Relaxed structures from a DFT study of these cases:
- Ta in place of one Si atom in the top plane of the Si-terminated NiSi2(111) surface
- Ta in place of one Si atom 1.4 Å below the Si-terminated NiSi2(111) surface
- Ta in place of one Si atom 3.0 Å below the Si-terminated NiSi2(111) surface
- Ta in place of one Si atom 4.6 Å below the Si-terminated NiSi2(111) surface

They can include metastable forms, forms that only their symmetry keeps from distorting, and reference structures, such as a clean host or a free molecule. Many lattices were held, and may come from another functional. Learned potentials proposed many of the starting structures, and made any amorphous part.

A slab (16 Ni, 31 Si and 1 Ta atoms), relaxed in rev-vdW-DF2 with the first 16 atoms held:
48
Lattice="7.6835 0 0 -3.8417 6.6541 0 0 0 24.5" pbc="T T F"
Si 0 2.218 5.5
Si 3.842 2.218 5.5
Si -1.921 5.545 5.5
Si 1.921 5.545 5.5
Ni 1.921 1.109 6.284
Ni 5.763 1.109 6.284
Ni 0 4.436 6.284
Ni 3.842 4.436 6.284
Si 0 0 7.068
Si 3.842 0 7.068
Si -1.921 3.327 7.068
Si 1.921 3.327 7.068
Si 1.921 1.109 8.637
Si 5.763 1.109 8.637
Si 0 4.436 8.637
Si 3.842 4.436 8.637
Ni 0 0 9.393
Ni -1.917 3.329 9.428
Ni 1.917 3.329 9.428
Ni 0 6.649 9.428
Si 3.842 2.218 10.211
Si 0 2.227 10.254
Si -1.913 5.541 10.253
Si 1.913 5.541 10.253
Si 0.002 0 11.67
Si -1.892 3.344 11.806
Si 1.892 3.344 11.806
Si 0 6.621 11.805
Ni 3.842 2.219 12.523
Ni 0 2.259 12.587
Ni -1.886 5.526 12.585
Ni 1.887 5.526 12.586
Si 2.038 1.176 13.359
Si 5.646 1.177 13.358
Si 3.842 4.302 13.36
Si 0 4.437 13.521
Ta 0 0.001 14.241
Si 3.841 2.22 14.982
Si -0.001 2.283 15.323
Si -1.869 5.516 15.33
Si 1.865 5.515 15.324
Ni 1.999 1.158 15.736
Ni 5.681 1.157 15.734
Ni 3.84 4.345 15.737
Ni -0.001 4.438 15.846
Si 3.841 0.08 16.571
Si 1.986 3.29 16.571
Si 5.694 3.289 16.571

A slab (16 Ni, 31 Si and 1 Ta atoms), relaxed in rev-vdW-DF2 with the first 16 atoms held:
48
Lattice="7.6835 0 0 -3.8417 6.6541 0 0 0 24.5" pbc="T T F"
Si 0 2.218 5.5
Si 3.842 2.218 5.5
Si -1.921 5.545 5.5
Si 1.921 5.545 5.5
Ni 1.921 1.109 6.284
Ni 5.763 1.109 6.284
Ni 0 4.436 6.284
Ni 3.842 4.436 6.284
Si 0 0 7.068
Si 3.842 0 7.068
Si -1.921 3.327 7.068
Si 1.921 3.327 7.068
Si 1.921 1.109 8.637
Si 5.763 1.109 8.637
Si 0 4.436 8.637
Si 3.842 4.436 8.637
Ni 0.009 0.005 9.408
Ni 3.833 0.005 9.408
Ni 1.921 3.317 9.408
Ni -1.921 3.327 9.458
Si 1.921 5.545 10.198
Si 0.007 2.214 10.254
Si 3.835 2.214 10.254
Si -1.921 5.553 10.254
Si 0.014 0.008 11.772
Si 3.828 0.008 11.772
Si -1.921 3.327 11.828
Si 1.921 3.311 11.772
Ni 1.921 5.545 12.492
Ni 0.004 2.216 12.614
Ni 3.838 2.216 12.614
Ni -1.921 5.55 12.614
Si 1.921 1.109 13.436
Si 5.763 1.095 13.382
Si 0.012 4.443 13.382
Si 3.829 4.443 13.382
Si -0.012 2.225 15.007
Si 3.854 2.225 15.007
Si -1.921 5.531 15.007
Ta 1.921 5.545 14.996
Ni 5.763 1.172 15.737
Ni -0.055 4.404 15.736
Ni 3.897 4.404 15.736
Ni 1.921 1.109 15.8
Si 0.022 0.012 16.397
Si 3.82 0.013 16.396
Si 1.921 3.302 16.397
Si -1.921 3.327 16.537

A slab (16 Ni, 31 Si and 1 Ta atoms), relaxed in rev-vdW-DF2 with the first 16 atoms held:
48
Lattice="7.6835 0 0 -3.8417 6.6541 0 0 0 24.5" pbc="T T F"
Si 0 2.218 5.5
Si 3.842 2.218 5.5
Si -1.921 5.545 5.5
Si 1.921 5.545 5.5
Ni 1.921 1.109 6.284
Ni 5.763 1.109 6.284
Ni 0 4.436 6.284
Ni 3.842 4.436 6.284
Si 0 0 7.068
Si 3.842 0 7.068
Si -1.921 3.327 7.068
Si 1.921 3.327 7.068
Si 1.921 1.109 8.637
Si 5.763 1.109 8.637
Si 0 4.436 8.637
Si 3.842 4.436 8.637
Ni 0 0 9.386
Ni 3.842 0.003 9.436
Ni 1.923 3.326 9.436
Ni 5.76 3.326 9.436
Si 0 2.2 10.219
Si 3.842 2.218 10.248
Si -1.937 5.554 10.219
Si 1.937 5.554 10.219
Si 0 0 11.752
Si -1.908 3.334 11.799
Si 1.908 3.334 11.8
Si 0 6.64 11.799
Ni 0 2.164 12.565
Ni 3.842 2.218 12.574
Ni -1.968 5.572 12.565
Ni 1.967 5.572 12.565
Si 1.924 1.111 13.358
Si 5.759 1.111 13.358
Si 3.842 4.432 13.358
Ta 0 4.436 13.482
Si -0.001 2.196 14.99
Si 3.841 2.218 14.962
Si -1.941 5.557 14.989
Si 1.94 5.557 14.989
Ni 1.92 1.109 15.689
Ni 5.762 1.109 15.689
Ni 3.841 4.437 15.689
Ni -0.001 4.436 15.883
Si -0.001 0 16.429
Si 3.841 0.033 16.435
Si 1.949 3.311 16.435
Si 5.733 3.311 16.435

A slab (16 Ni, 31 Si and 1 Ta atoms), relaxed in rev-vdW-DF2 with the first 16 atoms held:
48
Lattice="7.6835 0 0 -3.8417 6.6541 0 0 0 24.5" pbc="T T F"
Si 0 2.218 5.5
Si 3.842 2.218 5.5
Si -1.921 5.545 5.5
Si 1.921 5.545 5.5
Ni 1.921 1.109 6.284
Ni 5.763 1.109 6.284
Ni 0 4.436 6.284
Ni 3.842 4.436 6.284
Si 0 0 7.068
Si 3.842 0 7.068
Si -1.921 3.327 7.068
Si 1.921 3.327 7.068
Si 1.921 1.109 8.637
Si 5.763 1.109 8.637
Si 0 4.436 8.637
Si 3.842 4.436 8.637
Ni 0 0.01 9.4
Ni 1.936 3.326 9.418
Ni 5.747 3.326 9.418
Ni 0 6.653 9.421
Si 0 2.242 10.231
Si 3.842 2.224 10.303
Si -1.956 5.527 10.256
Si 1.956 5.527 10.256
Si 0 6.486 11.681
Si 0 0.001 11.76
Si -1.904 3.345 11.831
Si 1.904 3.345 11.831
Ni 0 2.211 12.526
Ni 3.842 2.216 12.608
Ni -2.02 5.524 12.575
Ni 2.02 5.524 12.575
Si 1.787 1.177 13.364
Si 5.896 1.177 13.363
Si 3.842 4.392 13.442
Ta 0 6.587 14.147
Si 0 2.231 14.961
Si -1.988 5.349 15.033
Si 1.987 5.348 15.033
Si 3.841 2.276 15.147
Ni 1.899 1.041 15.775
Ni 5.784 1.041 15.775
Ni 0 4.372 15.889
Ni 3.841 4.379 15.884
Si 3.841 6.636 16.446
Si 1.866 3.229 16.531
Si 5.817 3.23 16.531
Si 0 6.591 16.799

A slab (16 Ni, 31 Si and 1 Ta atoms), relaxed in rev-vdW-DF2 with the first 16 atoms held:
48
Lattice="7.6835 0 0 -3.8417 6.6541 0 0 0 24.5" pbc="T T F"
Si 0 2.218 5.5
Si 3.842 2.218 5.5
Si -1.921 5.545 5.5
Si 1.921 5.545 5.5
Ni 1.921 1.109 6.284
Ni 5.763 1.109 6.284
Ni 0 4.436 6.284
Ni 3.842 4.436 6.284
Si 0 0 7.068
Si 3.842 0 7.068
Si -1.921 3.327 7.068
Si 1.921 3.327 7.068
Si 1.921 1.109 8.637
Si 5.763 1.109 8.637
Si 0 4.436 8.637
Si 3.842 4.436 8.637
Ni 0 0 9.374
Ni -1.912 3.332 9.397
Ni 1.912 3.332 9.397
Ni 0 6.644 9.397
Si 3.842 2.218 10.159
Si 0 2.148 10.28
Si -1.981 5.58 10.28
Si 1.981 5.58 10.28
Si -1.874 3.354 11.729
Si 1.876 3.354 11.728
Si 0.001 6.601 11.729
Ni 3.843 2.218 12.468
Ni 0.001 2.328 12.6
Ni -1.825 5.491 12.6
Ni 1.828 5.491 12.6
Si 1.986 1.146 13.15
Si 5.701 1.146 13.149
Si 3.843 4.363 13.15
Si 0.002 4.437 13.529
Ta 0.002 0.001 14.121
Si 3.844 2.219 14.874
Si 0.002 2.356 15.103
Si -1.8 5.478 15.104
Si 1.804 5.478 15.104
Ni 1.952 1.126 15.692
Ni 5.736 1.127 15.692
Ni 3.844 4.403 15.692
Ni 0.002 4.437 15.999
Si 3.844 0.087 16.478
Si 1.997 3.285 16.477
Si 5.69 3.285 16.478
Si 0.003 0.001 16.787

A slab (16 Ni, 31 Si and 1 Ta atoms), relaxed in rev-vdW-DF2 with the first 16 atoms held:
48
Lattice="7.6835 0 0 -3.8417 6.6541 0 0 0 24.5" pbc="T T F"
Si 0 2.218 5.5
Si 3.842 2.218 5.5
Si -1.921 5.545 5.5
Si 1.921 5.545 5.5
Ni 1.921 1.109 6.284
Ni 5.763 1.109 6.284
Ni 0 4.436 6.284
Ni 3.842 4.436 6.284
Si 0 0 7.068
Si 3.842 0 7.068
Si -1.921 3.327 7.068
Si 1.921 3.327 7.068
Si 1.921 1.109 8.637
Si 5.763 1.109 8.637
Si 0 4.436 8.637
Si 3.842 4.436 8.637
Ni 0 0 9.384
Ni -1.913 3.332 9.44
Ni 1.913 3.332 9.44
Ni 0 6.645 9.44
Si 0 2.225 10.277
Si 3.842 2.218 10.265
Si -1.915 5.542 10.277
Si 1.915 5.542 10.277
Ta -0.001 0.001 11.842
Si -1.92 3.329 11.818
Si 1.918 3.329 11.819
Si -0.001 6.653 11.819
Ni 3.841 2.219 12.625
Ni -0.001 2.294 12.692
Ni -1.857 5.509 12.692
Ni 1.855 5.508 12.693
Si 1.926 1.114 13.407
Si 5.756 1.113 13.408
Si 3.841 4.431 13.408
Si -0.001 4.437 13.544
Si 3.841 2.222 14.99
Si -0.001 2.255 15.066
Si -1.893 5.532 15.066
Si 1.892 5.532 15.066
Ni 1.933 1.12 15.724
Ni 5.749 1.12 15.724
Ni 3.841 4.426 15.725
Ni -0.001 4.439 15.905
Si -0.001 0.005 16.453
Si 3.841 0.028 16.495
Si 1.942 3.318 16.496
Si 5.74 3.318 16.495
